Relaxed crystal structures

ThCo2B2 (I4/mmm), relaxed in r2SCAN:
{"group": "I4/mmm", "cell": {"a": 3.568, "c": 9.887}, "sites": [["Th", "2a", 0, 0, 0], ["Co", "4d", 0, 0.5, 0.25], ["B", "4e", 0, 0, 0.3417]]}

CoNiSi4 (R-3m), relaxed in r2SCAN:
{"group": "R-3m", "cell": {"a": 3.772, "c": 18.473}, "sites": [["Co", "3a", 0, 0, 0], ["Ni", "3b", 0, 0, 0.5], ["Si", "6c", 0, 0, 0.1232], ["Si", "6c", 0, 0, 0.373]]}

CoNiSi4 (P4/mmm), relaxed in r2SCAN:
{"group": "P4/mmm", "cell": {"a": 3.773, "c": 5.33}, "sites": [["Co", "1a", 0, 0, 0], ["Ni", "1d", 0.5, 0.5, 0.5], ["Si", "4i", 0, 0.5, 0.2458]]}
